Relaxed structures from a DFT study of interstitial H at the coincidence interface of B20 CoSi(001) with Ta-terminated WC-type TaN(0001)

They can include metastable forms and reference structures, such as a clean host or a free molecule. Learned potentials proposed many of the starting structures, and made any amorphous part.

A slab (Co80HN63Si80Ta84, net moment 0.4 μB), relaxed in r2SCAN with the first 74 atoms held:
308
Lattice="8.7644 0 0 -4.3822 17.5288 0 0 0 33.45" pbc="T T F"
N 7.292 2.448 13.733
N 1.429 2.474 13.706
N 4.379 2.505 13.719
N -0.018 4.941 13.67
N 2.913 4.954 13.697
N 5.825 4.983 13.695
N -1.473 7.415 13.727
N 1.437 7.44 13.696
N 0.001 9.927 13.716
N 5.828 0.007 13.765
N 4.38 7.473 13.751
N 2.921 9.933 13.775
N 5.842 9.959 13.778
N -1.463 12.439 13.833
N 1.44 12.474 13.785
N 0.008 15.025 13.794
N -1.473 17.503 13.765
N 4.363 17.49 13.776
N 4.381 12.469 13.867
N -2.93 14.991 13.857
N 2.909 14.967 13.851
Ta 2.89 1.722 15.095
Ta 7.297 4.138 15.067
Ta 2.886 6.648 15.109
Ta -1.422 9.074 15.103
Ta 0.023 1.628 15.238
Ta 1.437 4.118 15.25
Ta 4.364 4.226 15.189
Ta 0.008 6.552 15.202
Ta 2.894 11.606 15.223
Ta -1.439 14.159 15.224
Ta -0.01 16.723 15.237
Ta 2.881 16.682 15.194
Ta 5.803 1.726 15.277
Ta 5.821 6.644 15.283
Ta 1.441 9.048 15.258
Ta 4.381 9.159 15.267
Ta 0.008 11.543 15.253
Ta 1.414 14.095 15.29
Ta 5.857 11.592 15.386
Ta 4.412 14.145 15.418
Ta -2.922 16.674 15.365
Co 3.571 2.941 17.19
Co 7.95 3.071 17.195
Co 3.635 7.631 17.232
Co -0.873 7.708 17.216
Si 7.155 0.812 17.318
Si 2.756 5.24 17.264
Si 7.116 5.425 17.272
Si 2.671 0.666 17.35
Si 2.774 9.882 17.358
Si -1.777 9.964 17.398
Co 3.743 12.031 17.443
Co -0.918 12.128 17.419
Co -0.904 16.055 17.429
Co 3.705 16.214 17.409
Si 2.769 14.113 17.507
Si 1.381 12.011 17.594
Si -1.949 14.087 17.613
Si 1.373 16.198 17.593
Si 1.377 7.549 17.685
Si 1.378 2.992 17.815
Si 5.741 3.105 17.772
Co 0.522 5.383 17.993
Co 4.878 5.384 18.036
Si 5.742 7.591 17.963
Co 0.504 9.844 18.002
Co 4.888 0.867 18.053
Co 0.491 0.895 18.177
Co 0.541 14.1 18.211
Si -3.023 16.18 18.212
Co 4.858 9.792 18.264
Si 5.747 11.91 18.281
Co 4.791 14.097 18.467
Ta -0.011 1.605 6.521
Ta 2.911 1.606 6.519
Ta 5.832 1.606 6.52
Ta 1.45 4.12 6.5
Ta 4.372 4.12 6.501
Ta 7.293 4.12 6.5
Ta -0.01 6.638 6.503
Ta 2.912 6.639 6.505
Ta 5.832 6.639 6.506
Ta 1.452 9.15 6.526
Ta -1.471 9.15 6.527
Ta 4.373 9.15 6.531
Ta -0.01 16.633 6.549
Ta 5.833 11.65 6.559
Ta -0.009 11.65 6.553
Ta 2.914 11.65 6.557
Ta -1.471 14.141 6.567
Ta 1.452 14.142 6.565
Ta 4.373 14.141 6.571
Ta -2.932 16.632 6.553
Ta 2.912 16.632 6.551
N 1.449 2.449 7.983
N 4.372 2.449 7.983
N 7.293 2.448 7.983
N -0.011 4.961 7.968
N 2.911 4.962 7.969
N 5.832 4.963 7.97
N -1.471 7.473 7.981
N 1.451 7.473 7.98
N 4.373 7.474 7.984
N -0.009 9.979 8.008
N 2.914 9.98 8.012
N 5.833 9.98 8.014
N -1.471 12.477 8.037
N 1.453 12.477 8.035
N 4.374 12.478 8.041
N -2.932 14.971 8.042
N -0.01 14.971 8.037
N 2.914 14.971 8.04
N -1.472 17.47 8.013
N 1.451 17.47 8.013
N 4.372 17.469 8.015
Ta -0.011 1.618 9.41
Ta 2.91 1.619 9.406
Ta 5.832 1.619 9.409
Ta 1.45 4.126 9.386
Ta 4.371 4.127 9.386
Ta 7.293 4.126 9.384
Ta -0.01 6.635 9.389
Ta 2.912 6.636 9.391
Ta 5.832 6.636 9.394
Ta -1.47 9.142 9.415
Ta 1.452 9.142 9.416
Ta 4.373 9.143 9.423
Ta -0.009 11.644 9.446
Ta -2.932 16.642 9.449
Ta -0.01 16.644 9.441
Ta 2.912 16.643 9.445
Ta 2.914 11.645 9.453
Ta 5.834 11.645 9.458
Ta -1.471 14.144 9.464
Ta 1.452 14.144 9.46
Ta 4.374 14.143 9.473
N 7.291 2.449 10.849
N 1.445 2.458 10.848
N 4.374 2.459 10.848
N -0.008 4.959 10.83
N 2.909 4.96 10.833
N 5.829 4.967 10.833
N -1.474 7.462 10.847
N 1.449 7.468 10.844
N 4.375 7.471 10.854
N -0.005 9.97 10.874
N 2.915 9.971 10.885
N 5.831 9.977 10.888
N -1.473 12.474 10.918
N 1.453 12.477 10.909
N 4.378 12.478 10.93
N -2.933 14.976 10.931
N -0.009 14.978 10.913
N 2.916 14.972 10.923
N -1.475 17.476 10.885
N 1.45 17.483 10.885
N 4.374 17.475 10.892
Ta -0.015 1.62 12.31
Ta 2.909 1.627 12.287
Ta 5.83 1.631 12.315
Ta 1.448 4.129 12.283
Ta 4.371 4.137 12.278
Ta 7.288 4.126 12.259
Ta -0.012 6.624 12.279
Ta 2.912 6.63 12.274
Ta 5.829 6.634 12.3
Ta -1.472 9.128 12.297
Ta 1.456 9.131 12.315
Ta 4.377 9.137 12.333
Ta -0.007 11.636 12.345
Ta 2.91 16.648 12.345
Ta -0.01 16.66 12.341
Ta 2.917 11.637 12.357
Ta 5.835 11.64 12.387
Ta -1.467 14.144 12.375
Ta 1.453 14.145 12.37
Ta 4.375 14.142 12.411
Ta -2.934 16.648 12.371
Co 2.653 4.355 19.348
Co 7.028 4.38 19.322
Si 3.553 2.198 19.44
Si 7.911 2.227 19.434
Si 3.534 6.638 19.416
Si -0.826 6.656 19.399
Co -1.704 8.825 19.432
Co 2.613 8.778 19.384
Co 2.62 17.488 19.429
Si -0.799 11.049 19.537
Co -1.685 17.504 19.517
Si 3.517 11.029 19.579
Co 2.608 13.115 19.559
Si -0.812 15.352 19.623
Si 3.489 15.407 19.642
Co -1.705 13.165 19.66
Si 0.515 4.417 20.176
Si 4.901 4.426 20.194
Si 0.511 8.824 20.216
Si 0.511 0.046 20.338
Si 4.908 0.027 20.292
Co 1.409 2.176 20.329
Co 5.785 2.167 20.294
Co 1.399 6.552 20.294
Co 5.794 6.569 20.284
Si 4.909 8.811 20.309
Co 1.4 10.927 20.43
Si 0.521 13.181 20.376
Co 5.796 10.949 20.453
Si 4.9 13.184 20.493
Co -2.974 15.338 20.507
Co 1.393 15.306 20.479
Co 3.598 3.116 21.58
Co 7.963 3.119 21.567
Si 2.712 5.239 21.625
Si 7.094 5.247 21.613
Co -0.777 7.483 21.577
Co 3.588 7.476 21.587
Si 2.714 0.881 21.704
Si 7.078 0.882 21.691
Si -1.645 9.622 21.702
Si 2.713 9.6 21.708
Co -0.768 11.862 21.731
Co 3.562 11.853 21.726
Co -0.774 16.27 21.727
Co 3.568 16.284 21.719
Si -1.659 14.021 21.819
Si 2.705 14.01 21.799
Si 1.338 3.067 22.457
Si 5.722 3.064 22.451
Co 0.468 5.295 22.493
Co 4.852 5.295 22.505
Si 1.351 7.432 22.457
Si 5.733 7.423 22.461
Co 0.461 0.93 22.57
Co 4.855 0.93 22.57
Co 0.473 9.663 22.571
Co 4.854 9.662 22.582
Si 1.346 11.802 22.582
Si 5.733 11.804 22.587
Si -3.056 16.218 22.58
Si 1.339 16.218 22.575
Co 0.48 14.057 22.669
Co 4.843 14.053 22.662
Co 2.659 4.367 23.799
Co 7.031 4.37 23.78
Co -1.725 8.726 23.816
Co 2.656 8.734 23.838
Co 7.031 0.008 23.876
Si 3.538 2.245 23.887
Si 7.916 2.246 23.886
Si -0.831 6.599 23.868
Si 3.549 6.603 23.872
Co -1.725 13.123 23.923
Co 2.643 13.124 23.921
Co -1.73 17.527 23.863
Si -0.828 10.972 23.959
Si 3.545 10.966 23.966
Si -0.846 15.378 23.973
Si 3.541 15.386 23.977
Si 0.514 0.067 24.741
Si 4.903 0.063 24.74
Co 1.413 2.22 24.726
Co 5.773 2.223 24.727
Si 0.532 4.436 24.677
Si 4.909 4.439 24.682
Co 1.408 6.585 24.682
Co 5.799 6.575 24.698
Si 0.536 8.799 24.72
Si 4.923 8.799 24.723
Co 5.804 10.939 24.772
Co 1.409 10.952 24.79
Si 0.528 13.186 24.804
Si 4.91 13.183 24.793
Co 1.416 15.345 24.79
Co -2.979 15.356 24.793
Co 7.932 3.152 25.969
Co -0.825 7.502 25.984
Co 3.563 7.507 25.986
Co -0.825 16.286 26.049
Co 3.557 3.148 26.055
Co -0.83 11.875 26.067
Co 3.554 11.879 26.064
Co 3.541 16.301 26.062
Si 2.666 0.871 26.224
Si 2.671 5.325 26.229
Si 7.057 0.928 26.3
Si 7.065 5.287 26.258
Si -1.697 9.633 26.303
Si 2.687 9.636 26.296
Si -1.698 14.041 26.325
Si 2.678 14.04 26.338
Co 0.493 0.971 26.846
Co 4.865 0.985 26.845
Co 0.499 5.336 26.8
Co 4.875 5.341 26.815
Si 1.294 3.145 26.9
Si 5.736 3.16 26.874
Si 1.321 7.489 26.875
Si 5.705 7.491 26.88
Co 0.496 9.694 26.871
Co 4.881 9.691 26.88
Si 1.321 11.888 26.946
Si 5.692 11.874 26.944
Co 0.49 14.106 26.916
Co 4.875 14.107 26.91
Si -3.077 16.293 26.934
Si 1.308 16.298 26.939
H 3.004 3.066 27.487

A slab (Co80N63Si80Ta84, net moment 0.6 μB), relaxed in r2SCAN with the first 74 atoms held:
307
Lattice="8.7644 0 0 -4.3822 17.5288 0 0 0 33.45" pbc="T T F"
N 7.292 2.448 13.733
N 1.429 2.474 13.706
N 4.379 2.505 13.719
N -0.018 4.941 13.67
N 2.913 4.954 13.697
N 5.825 4.983 13.695
N -1.473 7.415 13.727
N 1.437 7.44 13.696
N 0.001 9.927 13.716
N 5.828 0.007 13.765
N 4.38 7.473 13.751
N 2.921 9.933 13.775
N 5.842 9.959 13.778
N -1.463 12.439 13.833
N 1.44 12.474 13.785
N 0.008 15.025 13.794
N -1.473 17.503 13.765
N 4.363 17.49 13.776
N 4.381 12.469 13.867
N -2.93 14.991 13.857
N 2.909 14.967 13.851
Ta 2.89 1.722 15.095
Ta 7.297 4.138 15.067
Ta 2.886 6.648 15.109
Ta -1.422 9.074 15.103
Ta 0.023 1.628 15.238
Ta 1.437 4.118 15.25
Ta 4.364 4.226 15.189
Ta 0.008 6.552 15.202
Ta 2.894 11.606 15.223
Ta -1.439 14.159 15.224
Ta -0.01 16.723 15.237
Ta 2.881 16.682 15.194
Ta 5.803 1.726 15.277
Ta 5.821 6.644 15.283
Ta 1.441 9.048 15.258
Ta 4.381 9.159 15.267
Ta 0.008 11.543 15.253
Ta 1.414 14.095 15.29
Ta 5.857 11.592 15.386
Ta 4.412 14.145 15.418
Ta -2.922 16.674 15.365
Co 3.571 2.941 17.19
Co 7.95 3.071 17.195
Co 3.635 7.631 17.232
Co -0.873 7.708 17.216
Si 7.155 0.812 17.318
Si 2.756 5.24 17.264
Si 7.116 5.425 17.272
Si 2.671 0.666 17.35
Si 2.774 9.882 17.358
Si -1.777 9.964 17.398
Co 3.743 12.031 17.443
Co -0.918 12.128 17.419
Co -0.904 16.055 17.429
Co 3.705 16.214 17.409
Si 2.769 14.113 17.507
Si 1.381 12.011 17.594
Si -1.949 14.087 17.613
Si 1.373 16.198 17.593
Si 1.377 7.549 17.685
Si 1.378 2.992 17.815
Si 5.741 3.105 17.772
Co 0.522 5.383 17.993
Co 4.878 5.384 18.036
Si 5.742 7.591 17.963
Co 0.504 9.844 18.002
Co 4.888 0.867 18.053
Co 0.491 0.895 18.177
Co 0.541 14.1 18.211
Si -3.023 16.18 18.212
Co 4.858 9.792 18.264
Si 5.747 11.91 18.281
Co 4.791 14.097 18.467
Ta -0.01 1.606 6.521
Ta 2.911 1.606 6.52
Ta 5.832 1.606 6.52
Ta 1.45 4.12 6.5
Ta 4.372 4.12 6.501
Ta 7.293 4.12 6.5
Ta -0.01 6.638 6.503
Ta 2.912 6.638 6.504
Ta 5.833 6.638 6.506
Ta 1.452 9.15 6.526
Ta -1.471 9.15 6.527
Ta 4.373 9.15 6.531
Ta -0.01 16.633 6.549
Ta -0.009 11.65 6.554
Ta 2.914 11.65 6.557
Ta 5.833 11.65 6.56
Ta -1.471 14.141 6.567
Ta 1.452 14.141 6.565
Ta 4.373 14.141 6.571
Ta -2.932 16.632 6.553
Ta 2.912 16.633 6.551
N 1.449 2.449 7.983
N 4.372 2.449 7.983
N 7.293 2.448 7.983
N -0.011 4.961 7.968
N 2.911 4.962 7.969
N 5.832 4.962 7.97
N -1.471 7.473 7.981
N 1.451 7.473 7.981
N 4.373 7.474 7.984
N -0.009 9.979 8.008
N 2.914 9.98 8.012
N 5.833 9.98 8.014
N -1.471 12.477 8.038
N 1.453 12.477 8.035
N 4.374 12.478 8.042
N -2.932 14.971 8.042
N -0.01 14.971 8.037
N 2.914 14.971 8.04
N -1.472 17.47 8.013
N 1.451 17.47 8.013
N 4.372 17.469 8.016
Ta -0.011 1.618 9.41
Ta 2.91 1.619 9.406
Ta 5.832 1.619 9.409
Ta 1.45 4.126 9.386
Ta 4.371 4.127 9.386
Ta 7.293 4.126 9.384
Ta -0.01 6.635 9.389
Ta 2.912 6.636 9.391
Ta 5.832 6.636 9.394
Ta -1.47 9.142 9.415
Ta 1.452 9.142 9.415
Ta 4.373 9.143 9.423
Ta -0.009 11.644 9.446
Ta -2.932 16.642 9.449
Ta -0.01 16.644 9.441
Ta 2.912 16.643 9.445
Ta 2.914 11.645 9.453
Ta 5.834 11.645 9.458
Ta -1.471 14.144 9.465
Ta 1.452 14.144 9.46
Ta 4.374 14.143 9.473
N 7.291 2.449 10.849
N 1.445 2.458 10.848
N 4.374 2.459 10.848
N -0.008 4.959 10.83
N 2.909 4.96 10.833
N 5.829 4.967 10.833
N -1.474 7.462 10.847
N 1.449 7.468 10.844
N 4.375 7.471 10.854
N -0.005 9.97 10.874
N 2.915 9.971 10.885
N 5.831 9.977 10.888
N -1.473 12.474 10.918
N 1.454 12.477 10.909
N 4.378 12.478 10.93
N -2.933 14.976 10.931
N -0.009 14.978 10.913
N 2.916 14.972 10.923
N -1.475 17.475 10.885
N 1.45 17.483 10.885
N 4.374 17.475 10.892
Ta -0.015 1.62 12.31
Ta 2.909 1.627 12.287
Ta 5.83 1.631 12.315
Ta 1.448 4.129 12.283
Ta 4.371 4.137 12.278
Ta 7.288 4.126 12.26
Ta -0.012 6.624 12.279
Ta 2.912 6.63 12.274
Ta 5.829 6.634 12.3
Ta -1.472 9.128 12.297
Ta 1.456 9.131 12.315
Ta 4.377 9.137 12.333
Ta -0.007 11.636 12.345
Ta 2.91 16.648 12.345
Ta -0.01 16.66 12.341
Ta 2.917 11.637 12.357
Ta 5.835 11.64 12.387
Ta -1.467 14.144 12.375
Ta 1.453 14.145 12.37
Ta 4.375 14.142 12.411
Ta -2.934 16.648 12.371
Co 2.654 4.357 19.347
Co 7.028 4.38 19.321
Si 3.552 2.197 19.438
Si 7.912 2.226 19.433
Si 3.535 6.64 19.415
Si -0.826 6.657 19.399
Co -1.703 8.825 19.434
Co 2.612 8.778 19.385
Co 2.62 17.487 19.428
Si -0.8 11.05 19.539
Co -1.684 17.503 19.516
Si 3.517 11.028 19.581
Co 2.609 13.116 19.56
Si -0.813 15.351 19.624
Si 3.489 15.406 19.643
Co -1.706 13.165 19.66
Si 0.515 4.417 20.173
Si 4.902 4.428 20.193
Si 0.512 8.826 20.218
Si 0.512 0.044 20.337
Si 4.908 0.025 20.289
Co 1.41 2.176 20.325
Co 5.785 2.165 20.295
Co 1.397 6.553 20.296
Co 5.795 6.571 20.285
Si 4.909 8.813 20.31
Co 1.401 10.927 20.433
Si 0.52 13.179 20.376
Co 5.796 10.949 20.455
Si 4.9 13.184 20.494
Co -2.974 15.337 20.509
Co 1.391 15.303 20.483
Co 3.605 3.116 21.577
Co 7.964 3.119 21.563
Si 2.716 5.24 21.619
Si 7.094 5.246 21.612
Co -0.771 7.484 21.58
Co 3.588 7.477 21.587
Si 2.715 0.881 21.702
Si 7.08 0.88 21.69
Si -1.645 9.623 21.704
Si 2.711 9.599 21.712
Co -0.768 11.864 21.735
Co 3.562 11.852 21.728
Co -0.77 16.271 21.731
Co 3.57 16.282 21.72
Si -1.659 14.021 21.821
Si 2.706 14.009 21.801
Si 1.337 3.064 22.448
Si 5.727 3.063 22.451
Co 0.469 5.3 22.49
Co 4.853 5.295 22.5
Si 1.354 7.43 22.465
Si 5.731 7.421 22.464
Co 0.463 0.926 22.564
Co 4.855 0.926 22.567
Co 0.472 9.659 22.578
Co 4.854 9.661 22.586
Si 1.346 11.8 22.585
Si 5.733 11.804 22.59
Si -3.055 16.218 22.582
Si 1.341 16.217 22.579
Co 0.477 14.057 22.672
Co 4.844 14.052 22.666
Co 2.652 4.368 23.777
Co 7.04 4.373 23.778
Co -1.725 8.722 23.816
Co 2.657 8.729 23.845
Co 2.656 0.001 23.862
Co 7.036 0.006 23.873
Si 3.545 2.248 23.881
Si 7.924 2.247 23.88
Si -0.829 6.596 23.874
Si 3.551 6.599 23.874
Co -1.724 13.124 23.926
Co 2.642 13.125 23.923
Si -0.827 10.972 23.962
Si 3.545 10.965 23.969
Si -0.844 15.384 23.98
Si 3.542 15.386 23.979
Si 0.52 0.068 24.746
Si 4.907 0.072 24.747
Co 1.411 2.214 24.707
Co 5.794 2.216 24.709
Si 0.53 4.433 24.676
Si 4.916 4.433 24.677
Co 1.415 6.57 24.698
Co 5.798 6.574 24.7
Si 0.538 8.793 24.725
Si 4.921 8.793 24.73
Co 5.805 10.936 24.774
Co 1.409 10.95 24.792
Si 0.529 13.187 24.807
Si 4.91 13.183 24.796
Co 1.415 15.347 24.793
Co -2.975 15.359 24.795
Co 7.933 3.15 25.978
Co 3.551 3.151 25.977
Co -0.826 7.5 25.987
Co 3.559 7.495 25.993
Co -0.831 11.876 26.069
Co 3.553 11.879 26.066
Co -0.831 16.304 26.055
Co 3.544 16.301 26.061
Si 2.676 0.93 26.285
Si 7.057 0.928 26.283
Si 2.677 5.279 26.252
Si 7.059 5.279 26.251
Si -1.699 9.631 26.308
Si 2.686 9.63 26.298
Si -1.698 14.047 26.329
Si 2.679 14.042 26.341
Co 0.489 5.333 26.817
Co 4.873 5.333 26.818
Co 0.488 0.984 26.856
Co 4.871 0.987 26.858
Si 1.312 3.145 26.867
Si 5.694 3.146 26.87
Si 1.319 7.485 26.881
Si 5.699 7.485 26.889
Co 0.494 9.693 26.872
Co 4.879 9.688 26.882
Si 1.319 11.889 26.948
Si 5.691 11.874 26.946
Co 0.489 14.11 26.916
Co 4.876 14.11 26.91
Si -3.071 16.304 26.932
Si 1.308 16.302 26.941
